Relaxed structures from a DFT study of one Mn atom on free-standing monolayer 1T-ZrS2 with two S vacancies, one in each face and as close as they can be

They can include metastable forms and reference structures, such as a clean host or a free molecule. Learned potentials proposed many of the starting structures, and made any amorphous part.

A slab (MnS30Zr16, net moment 3 μB), relaxed in r2SCAN+rVV10:
47
Lattice="14.7135 0 0 -7.3568 12.7423 0 0 0 17" pbc="T T F"
S -0.913 5.811 6.732
S 2.798 5.834 6.759
S 10.131 5.837 6.8
S 6.492 5.88 6.809
S 0.973 9.007 6.795
S 0.942 2.545 6.926
S 4.538 2.599 6.903
S 8.295 2.612 6.856
S 12.045 2.58 6.886
S -2.756 9.101 6.936
S 4.693 9.108 6.934
S -0.957 12.125 6.921
S 2.884 12.173 6.896
S 8.311 9.148 6.973
Zr -2.758 4.779 8.246
Zr 4.683 4.838 8.223
Zr 0.924 4.862 8.19
Zr -0.832 7.89 8.22
Zr 2.792 7.933 8.232
Zr 6.49 1.546 8.295
Zr 10.158 1.564 8.306
Zr 8.306 4.739 8.312
Zr -4.514 7.865 8.31
Zr 1.007 11.112 8.27
Zr 6.448 7.92 8.356
Zr -0.911 1.785 8.522
Zr 2.781 1.888 8.512
Zr 4.466 11.053 8.549
Zr -2.431 10.958 8.594
Zr 8.301 10.815 8.768
S 1 0.452 9.723
S 4.529 0.464 9.678
S 8.283 0.505 9.745
S 6.449 3.704 9.716
S 10.153 3.732 9.731
S -2.679 6.857 9.72
S 0.977 6.886 9.689
S 4.596 6.858 9.74
S 8.332 6.851 9.748
S -0.877 3.81 9.837
S 2.772 3.856 9.836
S 11.883 0.605 9.893
S -0.723 9.94 9.897
S -4.464 9.985 9.935
S 2.73 9.986 9.871
S 6.409 9.94 10.082
Mn 6.397 12.205 10.268

A slab (MnS30Zr16, net moment 1 μB), relaxed in r2SCAN+rVV10:
47
Lattice="14.7135 0 0 -7.3568 12.7423 0 0 0 17" pbc="T T F"
S 0.917 2.687 6.674
S 11.903 2.724 6.842
S 4.686 2.752 6.833
S -0.955 5.882 6.833
S 2.822 5.887 6.812
S 8.285 2.686 6.949
S 10.084 5.864 6.927
S -2.815 9.036 6.919
S 0.91 9.047 6.888
S -4.718 12.177 6.925
S -0.947 12.255 6.86
S 6.475 5.905 6.994
S 4.621 9.103 7.029
S 8.263 9.074 7.019
S 2.813 12.171 6.982
Zr 2.802 1.67 8.061
Zr -0.903 1.821 8.187
Zr 0.931 4.83 8.204
Zr 10.126 1.613 8.348
Zr -2.742 4.778 8.344
Zr 2.693 7.889 8.316
Zr -0.937 7.956 8.286
Zr -2.73 11.182 8.339
Zr 0.812 11.172 8.317
Zr 6.449 1.638 8.398
Zr 4.588 4.788 8.37
Zr -4.541 7.87 8.408
Zr 8.289 4.785 8.462
Zr 6.402 7.929 8.485
Zr -6.276 10.98 8.49
Zr 4.318 11.002 8.623
S 12.17 0.531 9.619
S 4.476 0.593 9.706
S 8.278 0.537 9.795
S -0.846 3.72 9.824
S 2.73 3.693 9.771
S 10.159 3.689 9.838
S -2.715 6.911 9.831
S 0.883 6.86 9.756
S -0.951 10.091 9.772
S 6.453 10.238 9.808
S 6.412 3.715 9.862
S 4.539 6.916 9.852
S 8.287 6.909 9.894
S 2.593 10.023 9.94
S -4.554 10.118 9.915
Mn 0.951 2.236 10.326

A slab (MnS30Zr16, net moment 1 μB), relaxed in r2SCAN+rVV10:
47
Lattice="14.7135 0 0 -7.3568 12.7423 0 0 0 17" pbc="T T F"
S 0.889 2.584 6.931
S 4.688 2.71 6.901
S 11.841 2.661 6.922
S -0.961 5.815 6.902
S 2.787 5.839 6.921
S 10.062 5.811 6.927
S 8.223 8.928 6.922
S -2.803 9.005 6.902
S 0.912 9.024 6.937
S -4.677 12.224 6.931
S -0.908 12.24 6.92
S 8.265 2.652 7.02
S 6.427 5.835 7.021
S 4.576 9.103 7.058
S 2.813 12.158 7.058
Zr 2.941 1.701 8.185
Zr -1.022 1.868 8.328
Zr 0.916 4.815 8.329
Zr -0.949 7.949 8.318
Zr -6.251 10.926 8.328
Zr -2.73 11.132 8.327
Zr 11.881 4.836 8.397
Zr 2.704 7.906 8.383
Zr 10.128 7.873 8.397
Zr 0.839 11.134 8.384
Zr 6.512 1.586 8.483
Zr 10.121 1.581 8.456
Zr 8.269 4.776 8.496
Zr 4.627 4.85 8.483
Zr 6.428 7.978 8.456
Zr 4.33 10.998 8.707
S 4.506 0.539 9.773
S 2.719 3.636 9.774
S -2.733 6.919 9.846
S 0.87 6.874 9.808
S -0.971 10.062 9.808
S 8.248 0.49 9.908
S 12.032 0.55 9.866
S -0.894 3.72 9.867
S 6.427 3.713 9.924
S 10.134 3.72 9.901
S 4.546 6.902 9.908
S 8.286 6.92 9.901
S -4.583 10.111 9.867
S 6.49 10.149 9.865
S 2.611 10.004 10.034
Mn 6.827 12.439 10.099

A slab (MnS30Zr16, net moment 3 μB), relaxed in r2SCAN+rVV10:
47
Lattice="14.7135 0 0 -7.3568 12.7423 0 0 0 17" pbc="T T F"
S 0.904 2.998 6.643
S 4.714 2.76 6.663
S 12.019 2.598 6.839
S 8.313 2.667 6.888
S -0.959 5.875 6.856
S 2.834 5.929 6.86
S 6.53 5.902 6.946
S 0.95 8.998 6.909
S -0.929 12.13 6.9
S 2.878 12.142 6.926
S 10.139 5.846 6.964
S -2.79 9.057 7.017
S 8.292 9.003 7.102
S 4.678 9.104 7.052
S 1.156 0.062 7.176
Zr 2.853 1.907 7.917
Zr -0.785 1.626 8.139
Zr 6.496 1.568 8.254
Zr 10.166 1.562 8.303
Zr 0.928 4.828 8.288
Zr 4.689 4.894 8.298
Zr -0.852 7.881 8.342
Zr 0.975 11.137 8.323
Zr 8.308 4.74 8.443
Zr 11.971 4.729 8.357
Zr 2.761 7.932 8.353
Zr 10.175 7.838 8.508
Zr 6.452 7.95 8.53
Zr -2.467 10.98 8.543
Zr 4.384 11.022 8.645
Zr 8.316 10.886 8.661
S 4.332 0.55 9.432
S 2.769 3.632 9.64
S -0.787 3.559 9.72
S 8.245 0.544 9.752
S 12.015 0.606 9.778
S 6.421 3.648 9.763
S 10.181 3.659 9.822
S 0.948 6.901 9.818
S -2.66 6.817 9.858
S 4.557 6.83 9.877
S 8.324 6.836 9.938
S -0.79 10.021 9.934
S -4.484 10.113 9.949
S 2.669 10.03 9.987
S 6.366 10.055 10.078
Mn 6.636 12.384 10.357

A slab (MnS30Zr16, net moment 3 μB), relaxed in r2SCAN+rVV10:
47
Lattice="14.7135 0 0 -7.3568 12.7423 0 0 0 17" pbc="T T F"
Mn 0.941 0.53 6.734
S 0.928 2.796 6.916
S 4.607 2.749 7.126
S 8.061 2.796 7.1
S 11.801 2.75 7.065
S -4.547 12.13 7.106
S 4.566 8.88 7.162
S 8.214 8.925 7.163
S 6.36 5.849 7.309
S -0.996 5.884 7.25
S 2.742 5.877 7.258
S 10.016 5.878 7.279
S -2.816 9.002 7.267
S 0.889 9.032 7.281
S -0.946 12.229 7.252
S 2.809 12.271 7.321
S 6.338 12.284 7.28
Zr -0.963 1.922 8.232
Zr 2.872 1.682 8.449
Zr 9.768 1.778 8.404
Zr 4.556 10.847 8.488
Zr 8.248 10.949 8.479
Zr 0.889 4.816 8.643
Zr 6.33 1.623 8.727
Zr 11.851 4.87 8.691
Zr -0.969 7.997 8.685
Zr -2.82 11.171 8.692
Zr 0.848 11.189 8.703
Zr 4.545 4.801 8.766
Zr 8.169 4.845 8.778
Zr 2.654 7.897 8.775
Zr 6.413 7.872 8.808
Zr 10.095 7.955 8.753
S -0.974 3.587 10.026
S 4.454 0.562 10.102
S 8.295 0.61 10.077
S 2.644 3.627 10.064
S 10.093 3.634 10.063
S -0.958 10.123 10.141
S 2.798 10.134 10.096
S -4.707 10.155 10.113
S 6.396 10.189 10.074
S 6.364 3.728 10.202
S -2.793 6.898 10.199
S 0.845 6.856 10.189
S 4.539 6.9 10.238
S 8.249 6.923 10.266

A slab (S30Zr16), relaxed in r2SCAN+rVV10:
46
Lattice="14.7135 0 0 -7.3568 12.7423 0 0 0 17" pbc="T T F"
S 0.959 2.877 6.708
S 4.7 2.672 6.807
S 11.929 2.673 6.806
S -0.952 5.929 6.849
S 2.868 5.928 6.847
S 8.315 2.621 6.997
S 6.556 5.878 7.008
S 10.074 5.879 7.008
S 0.957 9.016 6.971
S -0.982 12.093 7.079
S 2.896 12.092 7.078
S -2.814 9.11 7.163
S 4.729 9.11 7.162
S 8.314 9.147 7.317
S 0.958 0.094 8.209
Zr -0.914 1.933 8.174
Zr 2.83 1.932 8.176
Zr 0.958 4.914 8.229
Zr 6.469 1.589 8.418
Zr 10.16 1.588 8.417
Zr -2.766 4.842 8.366
Zr 4.681 4.842 8.366
Zr -0.863 7.902 8.4
Zr 2.778 7.9 8.398
Zr 0.957 11.16 8.389
Zr 8.314 4.739 8.495
Zr 6.437 7.815 8.636
Zr 10.191 7.815 8.637
Zr -2.509 10.97 8.784
Zr 4.424 10.969 8.782
Zr 8.314 10.627 9.204
S 12.277 0.549 9.648
S 4.352 0.549 9.65
S -0.808 3.741 9.755
S 2.723 3.741 9.755
S 0.957 6.896 9.837
S 8.315 0.546 9.875
S 6.418 3.669 9.875
S 10.21 3.669 9.874
S -2.624 6.821 9.964
S 4.538 6.821 9.964
S -0.74 10.007 10.048
S 2.655 10.007 10.047
S 8.314 6.777 10.058
S -4.366 9.946 10.292
S 6.28 9.946 10.291
